Relaxed structures: R-3m GaGeTe(0001) on F-43m GaAs(111)A

4 cells of GaGeTe(0001) on 4 of GaAs(111)A, with [11-20] along [10-1]; the film is strained by −1.5% and −1.5% in the plane and +0.9% along its normal. The learned potential PET-MAD placed the film on the substrate, for up to three pairs of terminations. DFT then relaxed up to 6 Å on each side of the interface, with the rest of the substrate held and the rest of the film rigid, and the same atoms of each slab alone.

The interface (28 As, 44 Ga, 16 Ge and 16 Te atoms), relaxed in r2SCAN+rVV10:
104
Lattice="7.9899 0 0 3.9949 6.9194 0 0 0 57.6" pbc="T T F"
Ga 7.988 0.003 6.664
As 3.997 2.302 7.529
As 5.909 5.815 7.944
As 10.079 5.814 7.95
As 7.989 2.205 7.955
Ga 3.997 0.145 8.611
Ga 2.13 3.381 8.606
Ga 5.86 3.387 8.611
Ga 4.004 6.919 9.172
As 5.996 3.461 11.14
As 9.984 3.462 11.136
As 7.991 6.913 11.139
As 3.994 6.918 11.475
Ga 1.998 1.153 12.028
Ga 5.992 1.153 12.028
Ga 3.995 4.613 12.028
Ga 7.99 4.613 12.028
As 1.998 1.153 14.475
As 5.992 1.153 14.475
As 3.995 4.613 14.475
As 7.99 4.613 14.475
Ga 3.995 2.307 15.29
Ga 7.99 2.307 15.29
Ga 5.992 5.766 15.29
Ga 9.987 5.766 15.29
As 3.995 2.307 17.736
As 7.99 2.307 17.736
As 5.992 5.766 17.736
As 9.987 5.766 17.736
Ga 0 0 18.552
Ga 3.995 0 18.552
Ga 1.998 3.46 18.552
Ga 5.992 3.46 18.552
As 0 0 20.998
As 3.995 0 20.998
As 1.998 3.46 20.998
As 5.992 3.46 20.998
Ga 1.998 1.153 21.814
Ga 5.992 1.153 21.814
Ga 3.995 4.613 21.814
Ga 7.99 4.613 21.814
As 1.987 1.148 24.253
As 6.002 1.153 24.251
As 3.998 4.622 24.251
As 7.997 4.618 24.274
Ga 3.993 2.306 25.03
Ga 7.989 2.305 25.112
Ga 5.989 5.767 25.112
Ga 10.002 5.776 25.118
As 3.982 2.299 27.515
As 7.976 2.034 27.583
As 5.749 5.891 27.584
As 10.27 5.93 27.591
Ga 6.124 3.536 27.749
Ga 9.837 3.559 27.75
Ga 8 6.74 27.751
Te 7.989 0 30.772
Te 3.994 0.008 30.89
Te 2.003 3.457 30.89
Te 5.986 3.457 30.892
Ga 1.946 1.124 32.139
Ga 6.038 1.125 32.14
Ga 7.988 4.613 32.148
Ga 3.993 4.667 32.14
Ge 2.006 1.159 34.567
Ge 6.002 1.159 34.567
Ge 4.004 4.62 34.567
Ge 7.999 4.619 34.573
Ge 4.006 2.314 35.392
Ge 8.001 2.314 35.392
Ge 6.004 5.774 35.392
Ge 9.999 5.774 35.392
Ga 4.005 2.313 37.815
Ga 8 2.313 37.815
Ga 6.003 5.772 37.815
Ga 9.998 5.772 37.815
Te 0.01 0.006 39.103
Te 4.005 0.006 39.103
Te 2.008 3.466 39.103
Te 6.003 3.466 39.103
Te 4.008 2.314 42.702
Te 8.003 2.314 42.702
Te 6.006 5.774 42.702
Te 10.001 5.774 42.702
Ga 0.013 0.008 43.989
Ga 4.008 0.008 43.989
Ga 2.01 3.468 43.989
Ga 6.005 3.468 43.989
Ge 0.011 0.008 46.411
Ge 4.006 0.008 46.411
Ge 2.009 3.467 46.411
Ge 6.004 3.467 46.411
Ge 2.01 1.161 47.248
Ge 6.005 1.161 47.248
Ge 4.007 4.621 47.248
Ge 8.002 4.621 47.248
Ga 2.016 1.158 49.668
Ga 6.011 1.158 49.668
Ga 4.013 4.617 49.668
Ga 8.008 4.617 49.668
Te 4.015 2.311 50.953
Te 8.01 2.311 50.953
Te 6.012 5.771 50.953
Te 10.007 5.771 50.953

The strained slab of R-3m GaGeTe(0001) alone (16 Ga, 16 Ge and 16 Te atoms), relaxed in r2SCAN+rVV10:
48
Lattice="7.9899 0 0 3.9949 6.9194 0 0 0 33.6" pbc="T T F"
Te 5.976 3.453 6.755
Te 9.971 3.453 6.755
Te 7.974 6.912 6.755
Te 11.968 6.912 6.755
Ga 1.979 1.145 8.042
Ga 5.974 1.145 8.042
Ga 3.977 4.605 8.042
Ga 7.972 4.605 8.042
Ge 1.99 1.152 10.466
Ge 5.985 1.152 10.466
Ge 3.987 4.611 10.466
Ge 7.982 4.611 10.466
Ge 3.989 2.306 11.291
Ge 7.983 2.306 11.291
Ge 5.986 5.765 11.291
Ge 9.981 5.765 11.291
Ga 3.987 2.304 13.713
Ga 7.982 2.304 13.713
Ga 5.985 5.764 13.713
Ga 9.98 5.764 13.713
Te 5.985 3.457 15.002
Te 9.98 3.457 15.002
Te 7.982 6.917 15.002
Te 11.977 6.917 15.002
Te 3.99 2.306 18.6
Te 7.985 2.306 18.6
Te 5.988 5.766 18.6
Te 9.983 5.766 18.6
Ga 3.99 -0.001 19.888
Ga 7.985 -0.001 19.888
Ga 5.987 3.459 19.888
Ga 9.982 3.459 19.888
Ge 5.986 3.459 22.309
Ge 9.981 3.459 22.309
Ge 7.984 6.919 22.309
Ge 11.978 6.919 22.309
Ge 1.992 1.153 23.146
Ge 5.987 1.153 23.146
Ge 3.99 4.612 23.146
Ge 7.985 4.612 23.146
Ga 1.998 1.149 25.566
Ga 5.993 1.149 25.566
Ga 3.995 4.609 25.566
Ga 7.991 4.609 25.566
Te 3.997 2.303 26.852
Te 7.992 2.303 26.852
Te 5.994 5.762 26.852
Te 9.989 5.762 26.852

The interface (28 As, 44 Ga, 16 Ge and 16 Te atoms), relaxed in r2SCAN+rVV10:
104
Lattice="7.9899 0 0 3.9949 6.9194 0 0 0 60.48" pbc="T T F"
As 4.051 2.331 7.68
As 7.944 2.33 7.682
As 5.997 5.704 7.677
Ga 0.418 0.232 8.779
Ga 3.59 0.231 8.776
Ga 2.004 2.982 8.776
Ga 5.997 3.459 8.757
As 5.994 3.458 11.211
As 9.989 3.481 11.185
As 8.008 6.909 11.189
As 11.969 6.908 11.188
Ga 1.998 1.155 12.013
Ga 5.993 1.17 12.009
Ga 4.011 4.605 12.01
Ga 7.975 4.605 12.009
As 1.998 1.153 14.467
As 5.992 1.153 14.467
As 3.995 4.613 14.467
As 7.99 4.613 14.467
Ga 3.995 2.307 15.282
Ga 7.99 2.307 15.282
Ga 5.992 5.766 15.282
Ga 9.987 5.766 15.282
As 3.995 2.307 17.729
As 7.99 2.307 17.729
As 5.992 5.766 17.729
As 9.987 5.766 17.729
Ga 0 0 18.544
Ga 3.995 0 18.544
Ga 1.998 3.46 18.544
Ga 5.992 3.46 18.544
As 0 0 20.991
As 3.995 0 20.991
As 1.998 3.46 20.991
As 5.992 3.46 20.991
Ga 1.998 1.153 21.806
Ga 5.992 1.153 21.806
Ga 3.995 4.613 21.806
Ga 7.99 4.613 21.806
As 1.998 1.153 24.252
As 5.992 1.153 24.252
As 3.995 4.613 24.252
As 7.99 4.613 24.252
Ga 9.988 5.767 24.75
Ga 3.973 2.294 25.18
Ga 8.014 2.295 25.183
Ga 5.995 5.792 25.183
As 10 5.774 27.047
As 3.934 2.271 27.761
As 8.086 2.272 27.758
As 6.011 5.865 27.759
Ga 6.013 3.47 27.975
Ga 10.013 3.815 28.499
Ga 8.31 6.764 28.5
Ga 11.694 6.751 28.494
As 10.011 5.78 30.219
Te 2.026 1.174 32.583
Te 6.019 1.208 32.614
Te 4.05 4.617 32.617
Te 7.966 4.604 32.625
Ga 0.029 0.023 33.883
Ga 4.025 0.015 33.88
Ga 2.02 3.485 33.881
Ga 6.004 3.472 33.972
Ge 0.009 0.01 36.32
Ge 4.006 0.01 36.318
Ge 2.007 3.472 36.318
Ge 6 3.469 36.373
Ge 4.002 2.316 37.155
Ge 7.997 2.316 37.155
Ge 5.999 5.775 37.155
Ge 9.994 5.775 37.155
Ga 4.001 2.317 39.577
Ga 7.996 2.317 39.577
Ga 5.998 5.777 39.577
Ga 9.993 5.777 39.577
Te 2.003 1.164 40.866
Te 5.998 1.164 40.866
Te 4.001 4.624 40.866
Te 7.996 4.624 40.866
Te 4.004 2.315 44.464
Te 7.999 2.315 44.464
Te 6.001 5.775 44.464
Te 9.996 5.775 44.464
Ga 2.006 1.162 45.752
Ga 6.001 1.162 45.752
Ga 4.003 4.622 45.752
Ga 7.998 4.622 45.752
Ge 2.004 1.162 48.174
Ge 5.999 1.162 48.174
Ge 4.002 4.622 48.174
Ge 7.997 4.622 48.174
Ge 0.008 0.009 49.01
Ge 4.003 0.009 49.01
Ge 2.005 3.469 49.01
Ge 6 3.469 49.01
Ga 0.014 0.013 51.43
Ga 4.009 0.013 51.43
Ga 2.011 3.472 51.43
Ga 6.006 3.472 51.43
Te 4.01 2.319 52.716
Te 8.005 2.319 52.716
Te 6.008 5.778 52.716
Te 10.003 5.778 52.716
